Relaxed structures: P63/mmc WS2(0001) on P63mc BeO(0001)A

3 cells of WS2(0001) on 4 of BeO(0001)A, with [01-10] along [11-20]; the film is strained by −2.0% and −2.0% in the plane and +1.6% along its normal. The learned potential PET-MAD placed the film on the substrate, for up to three pairs of terminations. DFT then relaxed up to 6 Å on each side of the interface, with the rest of the substrate held and the rest of the film rigid, and the same atoms of each slab alone.

The interface (36 Be, 36 O, 24 S and 12 W atoms), relaxed in r2SCAN+rVV10:
108
Lattice="5.3774 0 0 -2.6887 4.657 0 0 0 57.6" pbc="T T F"
Be -1.344 2.332 7.292
O 4.033 0.873 7.858
O -0.081 3.062 7.858
O 2.77 3.061 7.857
O 1.344 0.78 8.014
Be 1.344 3.884 8.248
Be 0.093 1.503 8.511
Be 2.596 1.503 8.508
Be -1.345 3.991 8.508
O 1.343 3.883 9.998
O -0.001 1.554 10.123
O 2.688 1.554 10.121
O -1.346 3.882 10.121
Be 4.032 0.769 10.62
Be 0.007 3.111 10.62
Be 2.68 3.111 10.62
Be 1.344 0.777 10.655
O 1.344 0.776 12.271
O 4.033 0.776 12.271
O 0 3.105 12.271
O 2.689 3.105 12.271
Be 0 1.552 12.804
Be 2.689 1.552 12.804
Be -1.344 3.881 12.804
Be 1.344 3.881 12.804
O 0 1.552 14.454
O 2.689 1.552 14.454
O -1.344 3.881 14.454
O 1.344 3.881 14.454
Be 1.344 0.776 14.987
Be 4.033 0.776 14.987
Be 0 3.105 14.987
Be 2.689 3.105 14.987
O 1.344 0.776 16.637
O 4.033 0.776 16.637
O 0 3.105 16.637
O 2.689 3.105 16.637
Be 0 1.552 17.17
Be 2.689 1.552 17.17
Be -1.344 3.881 17.17
Be 1.344 3.881 17.17
O 0 1.552 18.82
O 2.689 1.552 18.82
O -1.344 3.881 18.82
O 1.344 3.881 18.82
Be 1.344 0.776 19.353
Be 4.033 0.776 19.353
Be 0 3.105 19.353
Be 2.689 3.105 19.353
O 1.344 0.776 21.003
O 4.033 0.776 21.003
O 0 3.105 21.003
O 2.689 3.105 21.003
Be 0 1.552 21.536
Be 2.689 1.552 21.536
Be -1.344 3.881 21.536
Be 1.344 3.881 21.536
O 2.683 1.544 23.178
O 0.009 1.55 23.178
O -1.348 3.888 23.177
O 1.344 3.88 23.163
Be 1.344 0.775 23.648
Be 4.039 0.74 23.754
Be 0.028 3.126 23.754
Be 2.655 3.116 23.753
O 1.344 0.774 25.391
O 4.047 0.832 25.353
O -0.057 3.086 25.353
O 2.732 3.062 25.35
Be -0.03 1.584 25.567
Be 2.732 1.56 25.563
Be -1.358 3.837 25.564
S 3.127 0.722 28.436
S 0.441 2.272 28.436
S 3.131 3.83 28.436
W 4.921 0.723 30.02
W 2.234 2.275 30.02
W -0.456 3.827 30.02
S 3.129 0.723 31.606
S 0.441 2.274 31.605
S 3.129 3.827 31.606
S 4.919 0.724 34.73
S 2.23 2.277 34.73
S -0.459 3.829 34.73
W 3.125 0.725 36.312
W 0.436 2.277 36.312
W 3.125 3.829 36.312
S 4.918 0.725 37.896
S 2.229 2.277 37.896
S -0.459 3.83 37.896
S 3.128 0.722 41.036
S 0.439 2.274 41.036
S 3.127 3.826 41.036
W 4.921 0.721 42.618
W 2.232 2.273 42.618
W -0.457 3.826 42.618
S 3.128 0.721 44.199
S 0.44 2.273 44.199
S 3.128 3.826 44.199
S 4.921 0.716 47.258
S 2.232 2.268 47.258
S -0.457 3.82 47.258
W 3.126 0.715 48.841
W 0.438 2.268 48.841
W 3.126 3.82 48.841
S 4.921 0.716 50.423
S 2.233 2.268 50.423
S -0.456 3.82 50.423

The strained slab of P63/mmc WS2(0001) alone (24 S and 12 W atoms), relaxed in r2SCAN+rVV10:
36
Lattice="5.3774 0 0 -2.6887 4.657 0 0 0 35.84" pbc="T T F"
S 3.12 0.703 6.962
S 0.432 2.256 6.963
S 3.12 3.808 6.962
W 4.912 0.703 8.544
W 2.223 2.255 8.544
W -0.466 3.807 8.544
S 3.118 0.704 10.127
S 0.43 2.256 10.126
S 3.118 3.808 10.127
S 4.911 0.701 13.185
S 2.222 2.253 13.185
S -0.467 3.805 13.185
W 3.117 0.701 14.767
W 0.428 2.253 14.767
W 3.117 3.806 14.767
S 4.91 0.701 16.351
S 2.221 2.254 16.351
S -0.467 3.806 16.351
S 3.119 0.698 19.491
S 0.431 2.251 19.491
S 3.119 3.803 19.491
W 4.913 0.698 21.073
W 2.224 2.25 21.073
W -0.465 3.802 21.073
S 3.12 0.697 22.654
S 0.432 2.25 22.654
S 3.12 3.802 22.654
S 4.912 0.692 25.713
S 2.224 2.244 25.713
S -0.465 3.797 25.713
W 3.118 0.692 27.296
W 0.43 2.244 27.296
W 3.118 3.796 27.296
S 4.913 0.692 28.878
S 2.225 2.244 28.878
S -0.464 3.796 28.878

The interface (36 Be, 36 O, 24 S and 12 W atoms), relaxed in r2SCAN+rVV10:
108
Lattice="5.3774 0 0 -2.6887 4.657 0 0 0 57.6" pbc="T T F"
O 1.344 0.777 7.209
O -0.002 3.108 7.209
O 2.69 3.108 7.209
Be -1.345 3.884 7.613
Be 0.241 1.694 7.729
Be 2.448 1.693 7.727
Be 1.344 3.609 7.725
O -0.014 1.545 9.306
O 2.703 1.545 9.305
O 1.344 3.898 9.304
O -1.345 3.882 9.355
Be 1.344 0.745 9.863
Be 4.033 0.777 9.86
Be -0.028 3.122 9.863
Be 2.716 3.122 9.863
O 1.344 0.776 11.497
O 4.033 0.776 11.497
O 0 3.105 11.497
O 2.689 3.105 11.497
Be 0 1.552 12.03
Be 2.689 1.552 12.03
Be -1.344 3.881 12.03
Be 1.344 3.881 12.03
O 0 1.552 13.681
O 2.689 1.552 13.681
O -1.344 3.881 13.681
O 1.344 3.881 13.681
Be 1.344 0.776 14.214
Be 4.033 0.776 14.214
Be 0 3.105 14.214
Be 2.689 3.105 14.214
O 1.344 0.776 15.864
O 4.033 0.776 15.864
O 0 3.105 15.864
O 2.689 3.105 15.864
Be 0 1.552 16.397
Be 2.689 1.552 16.397
Be -1.344 3.881 16.397
Be 1.344 3.881 16.397
O 0 1.552 18.047
O 2.689 1.552 18.047
O -1.344 3.881 18.047
O 1.344 3.881 18.047
Be 1.344 0.776 18.58
Be 4.033 0.776 18.58
Be 0 3.105 18.58
Be 2.689 3.105 18.58
O 1.344 0.776 20.23
O 4.033 0.776 20.23
O 0 3.105 20.23
O 2.689 3.105 20.23
Be 0 1.552 20.763
Be 2.689 1.552 20.763
Be -1.344 3.881 20.763
Be 1.344 3.881 20.763
O -0.015 1.543 22.415
O 2.705 1.543 22.415
O -1.343 3.881 22.372
O 1.345 3.899 22.414
Be 1.345 0.791 22.9
Be 0.014 3.097 22.899
Be 2.676 3.097 22.899
Be 4.034 0.776 23.093
O 1.346 0.734 24.505
O -0.035 3.126 24.503
O 2.727 3.126 24.503
Be -1.343 3.881 24.697
O 4.035 0.776 24.951
Be 0.195 1.664 25.272
Be 2.498 1.664 25.272
Be 1.346 3.659 25.271
O 1.347 2.33 26.246
S 0.476 0.767 28.59
S 3.183 2.333 28.59
S 0.474 3.896 28.592
W 2.272 0.783 30.174
W -0.411 2.332 30.173
W 2.272 3.881 30.174
S 0.48 0.777 31.758
S 3.173 2.332 31.758
S 0.48 3.887 31.758
S 4.072 0.784 34.986
S 1.384 2.336 34.986
S -1.305 3.888 34.986
W 2.279 0.784 36.568
W -0.41 2.336 36.568
W 2.279 3.889 36.568
S 4.072 0.784 38.152
S 1.383 2.336 38.152
S -1.306 3.889 38.152
S 2.281 0.781 41.292
S -0.407 2.333 41.292
S 2.281 3.886 41.292
W 4.074 0.78 42.873
W 1.386 2.333 42.873
W -1.303 3.885 42.873
S 2.282 0.78 44.455
S -0.407 2.333 44.455
S 2.282 3.885 44.455
S 4.074 0.775 47.514
S 1.386 2.327 47.514
S -1.303 3.88 47.514
W 2.28 0.774 49.097
W -0.409 2.327 49.097
W 2.28 3.879 49.097
S 4.075 0.775 50.679
S 1.386 2.327 50.679
S -1.302 3.88 50.679
